Relaxed structures: I4/mmm CaO2(001) on R-3m LiCoO2(0001)

6 cells of CaO2(001) on 10 of LiCoO2(0001), with [1-20] along [5-1-40]; the film is strained by +4.9% and +0.9% in the plane and −2.4% along its normal. The learned potential PET-MAD placed the film on the substrate, for up to three pairs of terminations. DFT then relaxed up to 6 Å on each side of the interface, with the rest of the substrate held and the rest of the film rigid, and the same atoms of each slab alone.

The interface (36 Ca, 40 Co, 40 Li and 152 O atoms), relaxed in r2SCAN+rVV10:
268
Lattice="-1.4015 -7.2826 0 8.4092 -4.855 0 0 0 50.4" pbc="T T F"
Li 6.964 -8.926 6.605
Li -0.043 -6.499 6.605
Li 5.563 -6.499 6.605
Li 4.161 -4.071 6.605
Li 2.76 -1.644 6.605
O 5.618 -9.704 7.548
O -1.389 -7.276 7.548
O 1.384 -7.295 7.487
O 4.217 -7.276 7.548
O 6.99 -7.295 7.487
O -0.018 -4.867 7.487
O 5.588 -4.867 7.487
O 2.815 -4.849 7.548
O 1.414 -2.421 7.548
O 4.187 -2.44 7.487
Co 4.213 -10.516 8.504
Co 2.812 -8.088 8.504
Co 1.41 -5.661 8.504
Co 7.016 -5.661 8.504
Co 0.009 -3.233 8.504
Co 7 -10.525 8.552
Co 5.598 -8.097 8.552
Co 4.197 -5.669 8.552
Co 2.795 -3.242 8.552
Co 1.394 -0.814 8.552
O 4.189 -8.91 9.536
O 2.788 -6.483 9.536
O 1.386 -4.055 9.536
O 6.992 -4.055 9.536
O -0.015 -1.628 9.536
O 1.416 -8.893 9.551
O 7.023 -8.893 9.551
O 0.015 -6.466 9.551
O 5.621 -6.466 9.551
O 4.22 -4.038 9.551
Li 5.61 -9.709 10.849
Li -1.397 -7.281 10.849
Li 1.404 -7.285 10.842
Li 4.209 -7.281 10.849
Li 7.01 -7.285 10.842
Li 0.002 -4.857 10.842
Li 2.807 -4.854 10.849
Li 5.608 -4.857 10.842
Li 1.406 -2.426 10.849
Li 4.207 -2.43 10.842
O 7.008 -10.519 12.154
O 2.803 -8.092 12.154
O 5.606 -8.092 12.154
O 1.402 -5.664 12.154
O 4.205 -5.664 12.154
O 7.008 -5.664 12.154
O 0 -3.237 12.154
O 2.803 -3.237 12.154
O 5.606 -3.237 12.154
O 1.401 -0.809 12.154
Co 4.205 -8.901 13.175
Co 7.008 -8.901 13.175
Co 0 -6.473 13.175
Co 2.803 -6.473 13.175
Co 5.606 -6.473 13.175
Co 1.401 -4.046 13.175
Co 4.205 -4.046 13.175
Co 7.008 -4.046 13.175
Co 0 -1.618 13.175
Co 2.803 -1.618 13.175
O 5.606 -9.71 14.196
O 1.402 -7.283 14.196
O 4.205 -7.283 14.196
O 7.008 -7.283 14.196
O 0 -4.855 14.196
O 2.803 -4.855 14.196
O 5.606 -4.855 14.196
O 1.402 -2.428 14.196
O 4.205 -2.428 14.196
O 0 0 14.196
Li 7.008 -10.519 15.485
Li 2.803 -8.092 15.485
Li 5.606 -8.092 15.485
Li 1.402 -5.664 15.485
Li 4.205 -5.664 15.485
Li 7.008 -5.664 15.485
Li 0 -3.237 15.485
Li 2.803 -3.237 15.485
Li 5.606 -3.237 15.485
Li 1.402 -0.809 15.485
O 4.205 -8.901 16.774
O 7.008 -8.901 16.774
O 0 -6.473 16.774
O 2.803 -6.473 16.774
O 5.606 -6.473 16.774
O 1.401 -4.046 16.774
O 4.205 -4.046 16.774
O 7.008 -4.046 16.774
O 0 -1.618 16.774
O 2.803 -1.618 16.774
Co 5.606 -9.71 17.795
Co 1.402 -7.283 17.795
Co 4.205 -7.283 17.795
Co 7.008 -7.283 17.795
Co 0 -4.855 17.795
Co 2.803 -4.855 17.795
Co 5.606 -4.855 17.795
Co 1.402 -2.428 17.795
Co 4.205 -2.428 17.795
Co 0 0 17.795
O 7.008 -10.519 18.816
O 2.803 -8.092 18.816
O 5.606 -8.092 18.816
O 1.402 -5.664 18.816
O 4.205 -5.664 18.816
O 7.008 -5.664 18.816
O 0 -3.237 18.816
O 2.803 -3.237 18.816
O 5.606 -3.237 18.816
O 1.402 -0.809 18.816
Li 5.606 -11.318 20.103
Li 1.409 -8.884 20.121
Li 4.208 -8.895 20.108
Li 7.011 -8.883 20.117
Li 0.011 -6.465 20.119
Li 2.799 -6.476 20.1
Li 5.619 -6.473 20.107
Li 1.404 -4.039 20.1
Li 4.215 -4.027 20.098
Li 0.002 -1.605 20.114
O 2.808 -9.701 21.396
O 5.623 -9.695 21.405
O -1.379 -7.254 21.428
O 1.391 -7.258 21.42
O 4.221 -7.289 21.382
O 7.01 -7.268 21.416
O 0.014 -4.821 21.411
O 2.799 -4.833 21.385
O 5.619 -4.849 21.369
O 1.416 -2.373 21.427
Co 4.213 -10.513 22.413
Co 7.01 -10.485 22.424
Co 2.822 -8.082 22.414
Co 5.595 -8.089 22.442
Co 4.215 -5.654 22.36
Co 1.42 -5.623 22.421
Co 7.014 -5.637 22.419
Co 0.024 -3.195 22.426
Co 2.815 -3.222 22.43
Co 0.005 -8.065 22.464
O 5.606 -11.304 23.389
O 4.181 -8.911 23.417
O 2.82 -6.454 23.425
O 5.597 -6.458 23.408
O 4.223 -4.079 23.411
O 1.439 -4.013 23.398
O 1.444 -8.877 23.459
O 7.028 -8.869 23.482
O -0.011 -6.395 23.525
O 0.007 -1.578 23.451
Li 1.398 -7.266 24.448
Li 7.037 -7.129 24.449
Li 0.149 -4.586 24.444
Li 4.193 -2.576 24.481
Li 4.237 -5.887 24.601
Ca 6.607 -11.22 25.332
O 6.675 -5.826 25.925
O 0.497 -6.953 26.15
O -0.325 -3.901 26.145
O 3.019 -2.84 26.146
O 4.846 -9.669 26.241
O 3.631 -6.202 26.366
Ca 1.08 -1.798 26.9
Ca 1.729 -5.08 27.038
Ca 2.997 -8.423 27.152
Ca 6.228 -7.841 27.163
O 7.396 -5.521 27.219
Ca 5.244 -4.434 27.162
O 0.991 -7.274 27.526
O -0.018 -3.693 27.596
O 3.207 -3.221 27.588
O 4.866 -9.655 27.742
O 4.306 -6.532 27.655
O 6.935 -10.783 29.377
O 5.963 -7.415 29.424
O 1.759 -5.019 29.407
O 4.949 -4.234 29.442
O 0.783 -1.842 29.398
O 2.58 -8.224 29.452
Ca 0.65 -7.118 29.948
Ca 5.011 -9.664 30.131
Ca 3.996 -6.377 30.127
Ca -0.172 -3.964 30.124
Ca 3.073 -3.084 30.102
Ca 7.33 -5.576 30.196
O 3.046 -8.508 30.828
O 6.316 -7.698 30.828
O -1.159 -6.08 30.828
O 2.112 -5.271 30.828
O 5.382 -4.462 30.828
O 1.177 -2.034 30.828
O 5.149 -9.721 32.571
O 0.945 -7.294 32.571
O 4.215 -6.485 32.571
O 7.485 -5.675 32.571
O 0.01 -4.057 32.571
O 3.281 -3.248 32.571
Ca 3.047 -8.508 33.319
Ca 6.317 -7.699 33.319
Ca -1.158 -6.081 33.319
Ca 2.112 -5.272 33.319
Ca 5.383 -4.463 33.319
Ca 1.178 -2.035 33.319
O 5.148 -9.721 34.067
O 0.944 -7.294 34.067
O 4.214 -6.485 34.067
O 7.484 -5.676 34.067
O 0.009 -4.057 34.067
O 3.28 -3.248 34.067
O 3.047 -8.508 35.81
O 6.317 -7.698 35.81
O -1.158 -6.08 35.81
O 2.112 -5.271 35.81
O 5.383 -4.462 35.81
O 1.178 -2.034 35.81
Ca 5.149 -9.722 36.557
Ca 0.945 -7.295 36.557
Ca 4.215 -6.485 36.557
Ca 7.485 -5.676 36.557
Ca 0.01 -4.058 36.557
Ca 3.28 -3.249 36.557
O 3.046 -8.508 37.306
O 6.316 -7.698 37.306
O -1.159 -6.08 37.306
O 2.112 -5.271 37.306
O 5.382 -4.462 37.306
O 1.177 -2.034 37.306
O 5.149 -9.721 39.048
O 0.945 -7.294 39.048
O 4.215 -6.485 39.048
O 7.485 -5.675 39.048
O 0.01 -4.057 39.048
O 3.281 -3.248 39.048
Ca 7.068 -10.834 39.739
Ca 2.863 -8.406 39.739
Ca 6.133 -7.597 39.739
Ca 1.929 -5.17 39.739
Ca 5.199 -4.361 39.739
Ca 0.994 -1.933 39.739
O 4.764 -9.496 40.47
O 0.559 -7.069 40.47
O 3.829 -6.26 40.47
O 7.1 -5.451 40.47
O -0.375 -3.832 40.47
O 2.895 -3.023 40.47
O 7.185 -10.898 42.235
O 2.981 -8.471 42.235
O 6.251 -7.662 42.235
O 2.046 -5.234 42.235
O 5.317 -4.425 42.235
O 1.112 -1.998 42.235
Ca 4.953 -9.614 42.896
Ca 0.748 -7.187 42.896
Ca 4.019 -6.377 42.896
Ca 7.289 -5.568 42.896
Ca -0.186 -3.95 42.896
Ca 3.084 -3.141 42.896
O 6.891 -10.734 43.697
O 2.687 -8.306 43.697
O 5.957 -7.497 43.697
O 1.752 -5.069 43.697
O 5.023 -4.26 43.697
O 0.818 -1.833 43.697

The strained slab of I4/mmm CaO2(001) alone (36 Ca and 72 O atoms), relaxed in r2SCAN+rVV10:
108
Lattice="-1.4015 -7.2826 0 8.4092 -4.855 0 0 0 30.72" pbc="T T F"
O 0.054 -7.694 6.637
O 3.324 -6.884 6.638
O 6.595 -6.074 6.637
O 4.721 -10.054 6.725
O -0.417 -4.39 6.724
O 2.853 -3.581 6.726
Ca 6.718 -11.108 7.397
Ca 2.101 -8.729 7.435
Ca 5.372 -7.92 7.435
Ca 1.579 -5.443 7.399
Ca 4.849 -4.634 7.398
Ca 0.232 -2.256 7.435
O 4.096 -9.778 8.063
O 7.367 -8.97 8.062
O 0.314 -7.304 8.064
O 3.584 -6.495 8.065
O 6.854 -5.686 8.064
O 2.228 -3.305 8.063
O 6.29 -11.019 9.811
O 2.089 -8.559 9.823
O 5.36 -7.75 9.823
O 1.151 -5.355 9.811
O 4.422 -4.546 9.811
O 0.22 -2.086 9.823
Ca 4.396 -9.914 10.504
Ca 0.179 -7.488 10.52
Ca 3.449 -6.679 10.519
Ca 6.72 -5.87 10.52
Ca -0.743 -4.249 10.504
Ca 2.528 -3.44 10.505
O 6.688 -11.237 11.228
O 2.484 -8.81 11.228
O 5.754 -8.001 11.228
O 1.549 -5.573 11.228
O 4.819 -4.764 11.228
O 0.615 -2.336 11.228
O 4.587 -10.023 12.971
O 0.382 -7.596 12.971
O 3.652 -6.787 12.971
O 6.923 -5.978 12.971
O -0.552 -4.359 12.971
O 2.718 -3.55 12.971
Ca 6.689 -11.238 13.719
Ca 2.485 -8.81 13.719
Ca 5.755 -8.001 13.719
Ca 1.55 -5.574 13.719
Ca 4.82 -4.765 13.719
Ca 0.616 -2.337 13.719
O 4.586 -10.023 14.467
O 0.381 -7.596 14.467
O 3.652 -6.787 14.467
O 6.922 -5.978 14.467
O -0.553 -4.359 14.467
O 2.717 -3.55 14.467
O 6.689 -11.237 16.209
O 2.485 -8.81 16.209
O 5.755 -8.001 16.209
O 1.55 -5.573 16.209
O 4.821 -4.764 16.209
O 0.616 -2.336 16.209
Ca 4.587 -10.024 16.957
Ca 0.382 -7.597 16.957
Ca 3.652 -6.788 16.957
Ca 6.923 -5.978 16.957
Ca -0.552 -4.36 16.957
Ca 2.718 -3.551 16.957
O 6.688 -11.237 17.706
O 2.484 -8.81 17.706
O 5.754 -8.001 17.706
O 1.549 -5.573 17.706
O 4.819 -4.764 17.706
O 0.615 -2.336 17.706
O 4.587 -10.023 19.448
O 0.382 -7.596 19.448
O 3.652 -6.787 19.448
O 6.923 -5.978 19.448
O -0.552 -4.359 19.448
O 2.718 -3.55 19.448
Ca 6.505 -11.136 20.138
Ca 2.301 -8.709 20.138
Ca 5.571 -7.899 20.138
Ca 1.366 -5.472 20.138
Ca 4.637 -4.663 20.138
Ca 0.432 -2.235 20.138
O 4.201 -9.798 20.87
O 7.472 -8.989 20.87
O -0.003 -7.371 20.87
O 3.267 -6.562 20.87
O 6.537 -5.753 20.87
O 2.333 -3.325 20.87
O 6.623 -11.201 22.634
O 2.418 -8.773 22.634
O 5.689 -7.964 22.634
O 1.484 -5.536 22.634
O 4.754 -4.727 22.634
O 0.55 -2.3 22.634
Ca 4.391 -9.916 23.296
Ca 0.186 -7.489 23.296
Ca 3.456 -6.679 23.296
Ca 6.727 -5.87 23.296
Ca -0.748 -4.252 23.296
Ca 2.522 -3.443 23.296
O 6.329 -11.036 24.097
O 2.124 -8.608 24.097
O 5.394 -7.799 24.097
O 1.19 -5.372 24.097
O 4.46 -4.562 24.097
O 0.256 -2.135 24.097
